Relaxed structures from a DFT study of Y on Al's site in Al7BN8 (Cm)

They can include metastable forms and reference structures, such as a clean host or a free molecule. Learned potentials proposed many of the starting structures, and made any amorphous part.

A periodic cell (Al41B6N48Y, charge +1, net moment 1 μB), relaxed in DD-RSH-CAM:
96
Lattice="9.7657 0 0.0055 4.8829 -9.1373 0.0027 -0.0177 0 -10.5579" pbc="T T T"
N 12.832 -6.091 -10.549
N 8.015 -3.009 -10.548
Al 9.887 -3.038 -10.546
Al 12.241 -7.585 -9.66
Al 2.476 -4.609 -9.651
Al 7.36 -4.485 -9.686
Al 2.486 -1.562 -9.683
N 5.303 -7.641 -9.628
N 10.259 -7.588 -9.622
N 5.481 -4.555 -9.646
N 10.372 -4.579 -9.634
N 5.498 -1.574 -9.625
Al 7.365 -1.556 -9.643
N 10.373 -1.489 -9.643
Y 7.492 -7.626 -9.535
Al 4.951 -4.584 -7.871
Al 9.834 -4.556 -7.866
Al 4.954 -1.526 -7.858
Al 9.846 -1.542 -7.864
Al 4.863 -7.609 -7.838
Al 10.026 -7.627 -7.778
N 12.724 -7.498 -7.782
N 3.036 -4.71 -7.805
N 7.92 -4.476 -7.83
N 7.924 -1.664 -7.8
N 3.028 -1.39 -7.799
N 8.038 -7.799 -7.369
N 5.532 -6.108 -7.006
N 10.601 -6.059 -6.985
B 12.215 -6.073 -6.971
Al 2.494 -3.064 -6.99
N 5.71 -3.055 -7.018
B 7.323 -3.015 -6.987
N 10.424 -3.05 -7.003
N 0.825 0 -7.011
N 5.566 -0.046 -6.966
Al 7.394 -0.04 -6.958
Al 7.347 -5.992 -6.88
B 2.442 -0.079 -6.891
N 12.746 -6.097 -5.403
N 7.858 -3.045 -5.425
N 2.978 -0.032 -5.36
Al 4.871 -6.097 -5.272
N 3.135 -3.058 -5.276
Al 5.009 -3.051 -5.263
Al 9.759 -3.048 -5.289
Al 4.889 -0.021 -5.256
N 8.022 -6.079 -5.211
Al 9.901 -6.084 -5.233
Al 0.13 -0.004 -5.245
N 8.026 -0.004 -5.248
Al 12.261 -7.653 -4.363
N 5.5 -7.591 -4.359
N 10.378 -7.646 -4.366
N 5.491 -4.597 -4.37
Al 7.365 -4.572 -4.361
Al 2.497 -4.54 -4.376
N 10.385 -4.534 -4.365
Al 2.48 -1.605 -4.357
N 10.373 -1.557 -4.36
N 5.503 -1.515 -4.357
Al 7.38 -1.492 -4.364
Al 7.373 -7.58 -4.34
Al 4.967 -7.622 -2.578
Al 9.837 -7.607 -2.587
N 7.919 -4.655 -2.562
Al 4.957 -4.551 -2.587
Al 9.839 -4.569 -2.596
N 3.035 -1.695 -2.552
Al 4.953 -1.548 -2.587
Al 9.842 -1.513 -2.579
N 12.813 -7.746 -2.524
N 7.924 -7.496 -2.522
N 3.042 -4.446 -2.537
N 7.928 -1.386 -2.527
N 10.437 -6.089 -1.753
Al 2.505 -0.044 -1.756
N 5.722 -0.003 -1.767
N 5.706 -6.077 -1.74
Al 12.267 -6.093 -1.729
B 7.351 -6.015 -1.745
B 2.457 -3.072 -1.741
N 10.595 -3.05 -1.74
N 5.549 -3.045 -1.716
Al 7.386 -3.025 -1.711
N 0.664 -0.001 -1.716
B 7.334 -0.004 -1.747
N 7.915 -5.928 -0.263
Al 9.798 -6.031 -0.05
N 2.986 -3.094 -0.137
N 3.218 -0.179 -0.089
N 7.816 -0.005 -0.133
Al 4.957 -6.082 0.003
Al 4.88 -3.056 -0.009
Al 5.071 -0.056 -0.017
Al 9.715 -0.012 -0.013

A periodic cell (Al41B6N48Y, charge +4), relaxed in DD-RSH-CAM:
96
Lattice="9.7657 0 0.0055 4.8829 -9.1373 0.0027 -0.0177 0 -10.5579" pbc="T T T"
N 12.752 -6.062 -10.543
Al 4.796 -6.015 -10.522
N 8.002 -3.098 -10.521
Al 9.886 -3.059 -10.522
Al 10.145 -6.124 -10.419
N 10.548 -7.702 -9.658
N 5.242 -7.627 -9.689
Al 2.47 -1.491 -9.651
Al 12.405 -7.657 -9.648
Al 2.49 -4.554 -9.596
N 5.502 -4.58 -9.63
N 10.394 -4.544 -9.553
N 5.477 -1.592 -9.609
Al 7.352 -1.559 -9.634
N 10.361 -1.508 -9.626
N 8.361 -6.057 -9.378
Al 7.329 -4.328 -9.379
N 8.379 -6.7 -8.303
Al 4.954 -7.618 -7.853
Al 10.137 -7.565 -7.905
Al 9.798 -1.551 -7.859
N 12.796 -7.481 -7.752
N 3.055 -4.708 -7.787
Al 4.934 -4.569 -7.827
Al 9.847 -4.488 -7.778
N 7.898 -1.587 -7.786
Al 4.945 -1.5 -7.836
N 2.992 -1.397 -7.752
N 7.908 -4.198 -7.634
N 10.379 -9.102 -6.994
N 5.565 -6.108 -7.012
B 12.25 -6.081 -6.965
N 10.623 -6.035 -6.984
Al 2.491 -3.11 -6.958
N 5.681 -3.021 -6.994
N 0.856 -0.045 -6.992
Al 12.245 -9.128 -6.949
Al 7.345 -5.814 -6.929
N 10.434 -3.001 -6.941
B 7.336 -2.948 -6.931
B 2.294 -0.448 -6.786
N 12.735 -6.108 -5.396
N 7.849 -2.994 -5.356
N 2.941 -0.093 -5.443
Al 4.856 -6.11 -5.285
N 8.004 -6.111 -5.279
N 3.123 -3.099 -5.257
Al 4.991 -3.055 -5.252
Al 4.868 -0.028 -5.282
Al 9.889 -6.101 -5.249
Al 9.744 -3.037 -5.24
Al 0.075 -0.026 -5.232
N 7.986 -0.007 -5.235
Al 7.328 -7.634 -4.488
N 10.328 -7.654 -4.354
Al 12.225 -7.659 -4.37
N 5.479 -7.611 -4.37
Al 2.465 -4.571 -4.374
N 5.488 -4.617 -4.366
Al 7.357 -4.562 -4.438
Al 2.466 -1.661 -4.361
N 5.473 -1.511 -4.361
N 10.348 -4.56 -4.34
Al 7.348 -1.482 -4.335
N 10.369 -1.549 -4.322
Al 4.912 -7.699 -2.614
Al 9.841 -7.633 -2.579
N 7.869 -4.77 -2.575
Al 9.83 -4.616 -2.574
Al 4.905 -4.54 -2.612
N 3.058 -1.806 -2.582
Al 4.976 -1.582 -2.592
Al 9.812 -1.551 -2.561
N 12.784 -7.768 -2.517
N 7.859 -7.454 -2.542
N 3.004 -4.498 -2.516
N 7.907 -1.431 -2.498
B 7.187 -6.064 -2.327
N 5.76 -6.126 -1.766
Al 2.509 -0.272 -1.817
N 5.699 -0.035 -1.763
N 10.349 -6.123 -1.664
Al 12.217 -6.131 -1.735
B 2.443 -3.134 -1.724
N 5.531 -3.09 -1.707
Al 7.352 -3.075 -1.681
N 10.569 -3.087 -1.721
B 7.322 -0.057 -1.728
N 0.702 -0.014 -1.694
N 7.85 -0.074 -0.169
Y 7.176 -7.381 -0.122
N 2.975 -3.072 -0.118
N 3.214 -0.13 -0.116
Al 4.868 -3.048 0.001
Al 5.085 -0.06 0.003
Al 9.696 -0.081 -0.009
